Relaxed structures: I-42d AgGaS2(101) on I-42d CuGaSe2(101)

1 cell of AgGaS2(101) on 1 of CuGaSe2(101), with [010] along [010]; the film is strained by +4.9% and −2.5% in the plane and −0.7% along its normal. The learned potential PET-MAD placed the film on the substrate, for up to three pairs of terminations. DFT then relaxed up to 6 Å on each side of the interface, with the rest of the substrate held and the rest of the film rigid, and the same atoms of each slab alone.

The strained slab of I-42d AgGaS2(101) alone (10 Ag, 10 Ga and 20 S atoms), relaxed in r2SCAN+rVV10:
40
Lattice="5.5943 0 0 2.7971 6.1885 0 0 0 38.4" pbc="T T F"
S 4.174 5.584 7.378
S 1.531 3.089 8.148
Ga 2.379 1.04 8.417
Ga 2.734 4.869 8.948
S 4.231 0.553 9.563
Ag 5.623 2.622 10.13
S 3.926 4.383 10.866
Ag 2.638 0.115 11.524
S 1.33 2.146 12.283
Ga 2.723 3.902 12.743
S 7.161 5.803 13.357
Ga 5.521 1.512 13.975
S 4.149 3.299 14.422
Ag 5.471 5.322 15.206
S 1.16 1.074 15.847
Ag 2.672 3.017 16.484
S 6.946 5.038 17.269
Ga 5.52 0.636 17.718
S 4.364 2.537 18.332
Ga 5.521 4.435 18.95
S 1.352 0.034 19.397
Ag 2.674 2.056 20.18
S 6.755 3.997 20.821
Ag 8.267 5.94 21.459
S 4.149 1.773 22.244
Ga 5.52 3.56 22.693
S 4.364 5.46 23.307
Ga 2.723 1.17 23.924
S 1.352 2.957 24.372
Ag 2.674 4.979 25.155
S 3.957 0.732 25.796
Ag 5.48 2.654 26.445
S 4.143 4.644 27.22
Ga 2.738 0.222 27.656
S 1.59 2.127 28.264
Ga 2.807 3.978 28.992
S 7.069 5.886 29.303
Ag 5.226 2.052 29.778
Ag 5.382 4.841 30.568
S 3.574 3.422 31.022

The interface (10 Ag, 10 Cu, 20 Ga, 20 S and 20 Se atoms), relaxed in r2SCAN+rVV10:
80
Lattice="5.5943 0 0 2.7971 6.1885 0 0 0 64" pbc="T T F"
Se 3.815 1.667 7.608
Cu 5.514 0.382 8.298
Cu 5.272 2.949 8.894
Se 4.3 5.226 9.191
Ga 2.882 1.01 9.699
Se 1.42 2.841 10.444
Ga 2.802 4.752 11.041
Se 4.192 0.419 11.679
Cu 5.589 2.265 12.283
Se 4.217 4.126 12.906
Cu 5.594 5.989 13.53
Se 1.399 1.654 14.135
Ga 2.797 3.527 14.778
Se 6.971 5.39 15.402
Ga 5.594 1.065 16.025
Se 4.196 2.938 16.668
Cu 5.594 4.791 17.273
Se 1.42 0.466 17.897
Cu 2.797 2.329 18.52
Se 6.993 4.183 19.125
Ga 2.797 6.055 19.768
Se 4.174 1.73 20.392
Ga 5.594 3.593 21.015
Se 4.196 5.466 21.659
Cu 2.797 1.131 22.263
Se 1.42 2.994 22.887
Cu 2.797 4.858 23.511
Se 4.196 0.523 24.115
Ga 5.594 2.396 24.758
Se 4.174 4.259 25.382
Ga 5.594 6.122 26.006
Se 1.402 1.81 26.644
Cu 2.816 3.644 27.261
Se 7.036 5.519 27.857
Cu 5.586 1.21 28.486
Se 4.195 3.049 29.133
Ga 5.607 4.927 29.711
Se 1.437 0.628 30.313
Ga 2.788 2.485 31.032
Se 6.933 4.303 31.601
Ag 5.578 0.137 32.427
S 3.957 1.997 32.96
Ag 5.434 3.876 33.753
S 4.189 5.954 34.456
Ga 2.772 1.55 34.858
S 1.619 3.43 35.505
Ga 2.765 5.326 36.121
S 4.175 0.91 36.551
Ag 5.514 2.9 37.333
S 3.995 4.834 37.982
Ag 2.709 0.588 38.62
S 1.389 2.609 39.405
Ga 2.76 4.396 39.854
S 4.402 0.108 40.468
Ga 5.558 2.006 41.085
S 4.186 3.793 41.532
Ag 5.508 5.816 42.316
S 1.198 1.568 42.957
Ag 2.709 3.511 43.594
S 6.983 5.532 44.38
Ga 5.557 1.131 44.828
S 4.401 3.031 45.443
Ga 5.558 4.929 46.06
S 1.389 0.528 46.507
Ag 2.711 2.55 47.291
S 6.792 4.491 47.932
Ag 5.507 0.246 48.569
S 4.186 2.267 49.354
Ga 5.557 4.053 49.803
S 4.402 5.954 50.417
Ga 2.761 1.664 51.035
S 6.984 3.451 51.482
Ag 2.69 5.476 52.27
S 3.969 1.2 52.913
Ag 5.672 2.968 53.622
S 4.282 5.028 54.224
Ga 2.777 0.72 54.833
Ga 2.421 4.546 55.36
S 1.567 2.5 55.62
S 4.218 0.005 56.401

The strained slab of I-42d AgGaS2(101) alone (10 Ag, 10 Ga and 20 S atoms), relaxed in r2SCAN+rVV10:
40
Lattice="5.5943 0 0 2.7971 6.1885 0 0 0 38.4" pbc="T T F"
S 3.626 2.177 7.391
Ag 5.463 0.773 7.793
Ag 5.303 3.551 8.605
S 4.314 5.89 9.091
Ga 2.861 1.598 9.411
S 1.645 3.453 10.134
Ga 2.792 5.358 10.74
S 4.193 0.929 11.178
Ag 5.539 2.922 11.952
S 4.01 4.85 12.604
Ag 2.724 0.605 13.242
S 1.404 2.626 14.027
Ga 2.775 4.412 14.476
S 4.416 0.124 15.09
Ga 5.573 2.022 15.707
S 4.201 3.81 16.155
Ag 5.523 5.832 16.938
S 1.212 1.585 17.579
Ag 2.724 3.528 18.217
S 6.998 5.549 19.002
Ga 5.572 1.147 19.451
S 4.416 3.048 20.065
Ga 5.573 4.946 20.682
S 1.404 0.544 21.13
Ag 2.726 2.567 21.913
S 6.807 4.508 22.554
Ag 5.521 0.262 23.192
S 4.201 2.283 23.977
Ga 5.572 4.07 24.425
S 4.416 5.971 25.04
Ga 2.776 1.68 25.657
S 6.998 3.467 26.104
Ag 2.705 5.492 26.892
S 3.983 1.216 27.535
Ag 5.686 2.984 28.245
S 4.297 5.045 28.846
Ga 2.792 0.737 29.455
Ga 2.435 4.562 29.982
S 1.581 2.516 30.242
S 4.233 0.022 31.023

The interface (10 Ag, 10 Cu, 20 Ga, 20 S and 20 Se atoms), relaxed in r2SCAN+rVV10:
80
Lattice="5.5943 0 0 2.7971 6.1885 0 0 0 64" pbc="T T F"
Se 3.815 1.667 7.59
Cu 5.514 0.382 8.281
Cu 5.272 2.949 8.876
Se 4.3 5.226 9.174
Ga 2.882 1.01 9.682
Se 1.42 2.841 10.427
Ga 2.802 4.752 11.024
Se 4.192 0.419 11.662
Cu 5.589 2.265 12.266
Se 4.217 4.126 12.889
Cu 5.594 5.989 13.513
Se 1.399 1.654 14.117
Ga 2.797 3.527 14.761
Se 6.971 5.39 15.384
Ga 5.594 1.065 16.008
Se 4.196 2.938 16.651
Cu 5.594 4.791 17.256
Se 1.42 0.466 17.879
Cu 2.797 2.329 18.503
Se 6.993 4.183 19.108
Ga 2.797 6.055 19.751
Se 4.174 1.73 20.375
Ga 5.594 3.593 20.998
Se 4.196 5.466 21.641
Cu 2.797 1.131 22.246
Se 1.42 2.994 22.87
Cu 2.797 4.858 23.493
Se 4.196 0.523 24.098
Ga 5.594 2.396 24.741
Se 4.174 4.259 25.365
Ga 5.594 6.122 25.988
Se 1.396 1.801 26.631
Cu 2.784 3.658 27.223
Se 7.023 5.528 27.86
Cu 5.651 1.177 28.518
Se 4.208 3.036 29.05
Ga 5.547 4.955 29.689
Se 1.345 0.562 30.422
Ga 2.803 2.388 30.898
Se 7.071 4.351 31.525
S 4.163 1.817 32.716
Ga 5.548 3.624 33.285
S 4.3 5.46 33.727
Ga 2.679 1.091 34.401
S 1.3 2.847 34.947
Ag 2.692 4.87 35.557
S 3.95 0.608 36.245
Ag 5.393 2.533 37.002
S 4.117 4.585 37.673
Ga 2.731 0.138 38.13
S 1.575 2.039 38.745
Ga 2.732 3.937 39.362
S 6.955 5.724 39.809
Ag 5.479 1.558 40.593
S 3.966 3.499 41.234
Ag 5.478 5.442 41.871
S 1.36 1.275 42.656
Ga 2.731 3.061 43.105
S 7.17 4.962 43.719
Ga 5.529 0.672 44.337
S 4.158 2.459 44.784
Ag 5.479 4.481 45.567
S 1.169 0.234 46.208
Ag 2.681 2.177 46.846
S 6.954 4.198 47.631
Ga 2.731 5.984 48.08
S 4.373 1.697 48.694
Ga 5.529 3.595 49.311
S 4.158 5.382 49.759
Ag 2.682 1.216 50.542
S 6.763 3.157 51.183
Ag 2.691 5.079 51.832
S 4.151 0.88 52.607
Ga 5.543 2.647 53.043
S 4.396 4.552 53.651
Ga 2.815 0.214 54.379
S 1.483 2.123 54.69
Ag 2.437 4.477 55.165
Ag 5.39 1.077 55.955
S 6.38 5.847 56.409
